Relaxed crystal structures

CaFe3O(PO4)3 (P21/m), relaxed in r2SCAN+U:
{"group": "P2_1/m", "cell": {"a": 7.563, "b": 6.343, "c": 10.166, "beta": 99.98}, "sites": [["Ca", "2e", 0.3407, 0.25, 0.8043], ["Fe", "2a", 0, 0, 0], ["Fe", "2e", 0.3504, 0.25, 0.2016], ["Fe", "2e", 0.7861, 0.25, 0.436], ["P", "2e", 0.217, 0.25, 0.4895], ["P", "2e", 0.6824, 0.25, 0.1124], ["P", "2e", 0.7359, 0.25, 0.7613], ["O", "2e", 0.0257, 0.25, 0.4085], ["O", "2e", 0.1236, 0.25, 0.093], ["O", "2e", 0.3501, 0.25, 0.3938], ["O", "2e", 0.4928, 0.25, 0.0306], ["O", "2e", 0.6387, 0.25, 0.2562], ["O", "2e", 0.7874, 0.25, 0.6238], ["O", "2e", 0.9132, 0.25, 0.8669], ["O", "4f", 0.211, 0.549, 0.9055], ["O", "4f", 0.2479, 0.0606, 0.5865], ["O", "4f", 0.3797, 0.5616, 0.213]]}

Ca4Fe14O25 (R32), relaxed in r2SCAN+U:
{"group": "R32", "cell": {"a": 6.001, "c": 47.706}, "sites": [["Ca", "6c", 0, 0, 0.434], ["Ca", "6c", 0, 0, 0.2235], ["Fe", "3a", 0, 0, 0], ["Fe", "6c", 0, 0, 0.348], ["Fe", "18f", 0.3426, 0.162, 0.0516], ["Fe", "6c", 0, 0, 0.1138], ["Fe", "9e", 0.3286, 0, 0.5], ["O", "6c", 0, 0, 0.3081], ["O", "18f", 0.1562, 0.3119, 0.0253], ["O", "6c", 0, 0, 0.0731], ["O", "18f", 0.5018, 0.4779, 0.0725], ["O", "18f", 0.2853, 0.9813, 0.126], ["O", "3b", 0, 0, 0.5], ["O", "6c", 0, 0, 0.1716]]}

Ca2Fe6O11 (R32), relaxed in r2SCAN+U:
{"group": "R32", "cell": {"a": 6.061, "c": 63.155}, "sites": [["Ca", "6c", 0, 0, 0.0305], ["Ca", "6c", 0, 0, 0.4512], ["Ca", "6c", 0, 0, 0.1244], ["Fe", "9d", 0.4985, 0, 0], ["Fe", "6c", 0, 0, 0.2938], ["Fe", "6c", 0, 0, 0.3837], ["Fe", "18f", 0.3205, 0.1335, 0.0808], ["Fe", "6c", 0, 0, 0.2066], ["Fe", "9e", 0.3293, 0, 0.5], ["O", "6c", 0, 0, 0.353], ["O", "18f", 0.3792, 0.1912, 0.0175], ["O", "18f", 0.5202, 0.5011, 0.0582], ["O", "6c", 0, 0, 0.0641], ["O", "6c", 0, 0, 0.2376], ["O", "18f", 0.1792, 0.3123, 0.0966], ["O", "18f", 0.3832, 0.0331, 0.1361], ["O", "3b", 0, 0, 0.5], ["O", "6c", 0, 0, 0.1629]]}

Ca2Fe10O17 (P321), relaxed in r2SCAN+U:
{"group": "P321", "cell": {"a": 5.824, "c": 10.98}, "sites": [["Ca", "2d", "1/3", "2/3", 0.7424], ["Fe", "3e", 0.4833, 0, 0], ["Fe", "2c", 0, 0, 0.1902], ["Fe", "2d", "1/3", "2/3", 0.2705], ["Fe", "3f", 0.3215, 0, 0.5], ["O", "2d", "1/3", "2/3", 0.0983], ["O", "6g", 0.3401, 0.1841, 0.105], ["O", "6g", 0.2735, 0.9398, 0.3208], ["O", "1b", 0, 0, 0.5], ["O", "2d", "1/3", "2/3", 0.5228]]}

Ca4Fe14O25 (R32), relaxed in r2SCANh:
{"group": "R32", "cell": {"a": 5.975, "c": 47.468}, "sites": [["Ca", "6c", 0, 0, 0.4426], ["Ca", "6c", 0, 0, 0.2319], ["Fe", "3a", 0, 0, 0], ["Fe", "6c", 0, 0, 0.3187], ["Fe", "18f", 0.161, 0.3427, 0.0516], ["Fe", "6c", 0, 0, 0.1138], ["Fe", "9e", 0.3409, 0, 0.5], ["O", "6c", 0, 0, 0.3585], ["O", "18f", 0.3123, 0.156, 0.0252], ["O", "6c", 0, 0, 0.0732], ["O", "18f", 0.4778, 0.5008, 0.0723], ["O", "18f", 0.2989, 0.0071, 0.1259], ["O", "3b", 0, 0, 0.5], ["O", "6c", 0, 0, 0.1698]]}

Ca4Fe14O25 (P321), relaxed in r2SCAN+U:
{"group": "P321", "cell": {"a": 6.004, "c": 15.885}, "sites": [["Ca", "2d", "1/3", "2/3", 0.2994], ["Ca", "2d", "1/3", "2/3", 0.6713], ["Fe", "1a", 0, 0, 0], ["Fe", "2d", "1/3", "2/3", 0.044], ["Fe", "6g", 0.3414, 0.1618, 0.1551], ["Fe", "2c", 0, 0, 0.3461], ["Fe", "3f", 0.3343, 0, 0.5], ["O", "2d", "1/3", "2/3", 0.9246], ["O", "6g", 0.1561, 0.3115, 0.0761], ["O", "2c", 0, 0, 0.2217], ["O", "6g", 0.5026, 0.4779, 0.2169], ["O", "6g", 0.2908, 0.9783, 0.3778], ["O", "1b", 0, 0, 0.5], ["O", "2d", "1/3", "2/3", 0.5106]]}

CaFe4O7 (P-3), relaxed in r2SCAN+U:
{"group": "P-3", "cell": {"a": 5.968, "c": 26.805}, "sites": [["Ca", "2d", "1/3", "2/3", 0.1964], ["Ca", "2d", "1/3", "2/3", 0.8195], ["Ca", "2c", 0, 0, 0.4102], ["Fe", "1a", 0, 0, 0], ["Fe", "2d", "1/3", "2/3", 0.9743], ["Fe", "6g", 0.1618, 0.3426, 0.0923], ["Fe", "2c", 0, 0, 0.2027], ["Fe", "6g", 0.3321, -0.0031, 0.2982], ["Fe", "2d", "1/3", "2/3", 0.6138], ["Fe", "2d", "1/3", "2/3", 0.4084], ["Fe", "3f", 0.5, 0, 0.5], ["O", "2d", "1/3", "2/3", 0.0453], ["O", "6g", 0.312, 0.1563, 0.0452], ["O", "2c", 0, 0, 0.1305], ["O", "6g", 0.4783, 0.5014, 0.1298], ["O", "6g", 0.3034, 0.0201, 0.2257], ["O", "2c", 0, 0, 0.3101], ["O", "2d", "1/3", "2/3", 0.2877], ["O", "2d", "1/3", "2/3", 0.7021], ["O", "6g", 0.3947, -0.0089, 0.3696], ["O", "6g", 0.1931, 0.3673, 0.4571], ["O", "2d", "1/3", "2/3", 0.5433]]}

Ca4Fe14O25 (C2), relaxed in r2SCAN+U:
{"group": "C2", "cell": {"a": 10.271, "b": 6.016, "c": 16.483, "beta": 103.12}, "sites": [["Ca", "4c", 0.275, 0.5008, 0.3302], ["Ca", "4c", 0.4262, 0, 0.3132], ["Fe", "2a", 0, 0.5006, 0], ["Fe", "4c", 0.1817, 0.0013, 0.0431], ["Fe", "4c", 0.2281, 0.5022, 0.1498], ["Fe", "4c", 0.9747, 0.243, 0.1561], ["Fe", "4c", 0.9703, 0.7568, 0.155], ["Fe", "4c", 0.1072, 0, 0.3367], ["Fe", "4c", 0.1661, 0.3332, 0.4991], ["Fe", "2b", 0, 0.8314, 0.5], ["O", "4c", 0.3647, 0.5014, 0.076], ["O", "4c", 0.1062, 0.7356, 0.0749], ["O", "4c", 0.1051, 0.2661, 0.0749], ["O", "4c", 0.8711, 0.4989, 0.0753], ["O", "4c", 0.0772, 0.5044, 0.2157], ["O", "4c", 0.3389, 0.7232, 0.2197], ["O", "4c", 0.073, -0.0028, 0.2202], ["O", "4c", 0.8288, 0.7645, 0.2145], ["O", "4c", 0.116, 0.2912, 0.3785], ["O", "4c", 0.2718, 0.8613, 0.3801], ["O", "4c", 0.9797, 0.8379, 0.3788], ["O", "2b", 0, 0.5023, 0.5], ["O", "4c", 0.1707, -0.0002, 0.516]]}
